Relaxed crystal structures

Rb2GeF6 (P4/mmm), relaxed in r2SCAN:
{"group": "P4/mmm", "cell": {"a": 6.081, "c": 4.044}, "sites": [["Ge", "1a", 0, 0, 0], ["Rb", "2e", 0, 0.5, 0.5], ["F", "1b", 0, 0, 0.5], ["F", "4j", 0.2032, 0.2032, 0], ["F", "1d", 0.5, 0.5, 0.5]]}

Rb2GeF6 (Fdd2), relaxed in r2SCAN:
{"group": "Fdd2", "cell": {"a": 12.383, "b": 11.798, "c": 9.476}, "sites": [["Rb", "16b", 0.1935, 0.0654, 0.125], ["Ge", "8a", 0, 0, 0.5135], ["F", "8a", 0, 0, 0.0271], ["F", "8a", 0, 0, 0.6966], ["F", "16b", 0.1104, 0.0542, 0.4215], ["F", "16b", 0.9391, 0.1363, 0.5158]]}

Rb2GeF6 (P42/mnm), relaxed in r2SCAN:
{"group": "P4_2/mnm", "cell": {"a": 8.371, "c": 5.844}, "sites": [["Ge", "2a", 0, 0, 0], ["Rb", "4f", 0.3232, 0.3232, 0], ["F", "8j", 0.1076, 0.1076, 0.2206], ["F", "4g", 0.1517, 0.8483, 0]]}

Rb2GeF6 (Cc), relaxed in r2SCAN:
{"group": "Cc", "cell": {"a": 9.95, "b": 11.565, "c": 8.127, "beta": 133.3}, "sites": [["Rb", "4a", 0.0685, 0.9689, 0.387], ["Rb", "4a", 0.6199, 0.8292, 0.6251], ["Ge", "4a", 0.475, 0.8397, 0.0327], ["F", "4a", 0.9571, 0.873, 0.0099], ["F", "4a", 0.3582, 0.8318, 0.1227], ["F", "4a", 0.6872, 0.9076, 0.2383], ["F", "4a", 0.4342, 0.7999, 0.7946], ["F", "4a", 0.3635, -0.0256, 0.8996], ["F", "4a", 0.569, 0.7005, 0.1503]]}

Rb2GeF6 (I-42m), relaxed in r2SCAN:
{"group": "I-42m", "cell": {"a": 5.174, "c": 15.549}, "sites": [["Ge", "2a", 0, 0, 0], ["Rb", "4e", 0, 0, 0.2974], ["F", "4d", 0, 0.5, 0.25], ["F", "8i", 0.191, 0.191, 0.0611]]}

Rb2GeF6 (Immm), relaxed in r2SCAN:
{"group": "Immm", "cell": {"a": 6.916, "b": 8.299, "c": 11.407}, "sites": [["Rb", "4g", 0, 0.2576, 0], ["Rb", "4i", 0, 0, 0.3314], ["Ge", "4j", 0.5, 0, 0.1352], ["F", "4f", 0.2442, 0.5, 0], ["F", "4h", 0, 0.3568, 0.5], ["F", "8l", 0, 0.3371, 0.2668], ["F", "8m", 0.2449, 0, 0.1241]]}

Rb2SiF6 (Immm), relaxed in r2SCAN:
{"group": "Immm", "cell": {"a": 6.809, "b": 8.225, "c": 11.247}, "sites": [["Rb", "4g", 0, 0.2557, 0], ["Rb", "4i", 0, 0, 0.3274], ["Si", "4j", 0.5, 0, 0.1305], ["F", "4f", 0.2452, 0.5, 0], ["F", "4h", 0, 0.363, 0.5], ["F", "8l", 0, 0.3466, 0.2768], ["F", "8m", 0.257, 0, 0.1205]]}
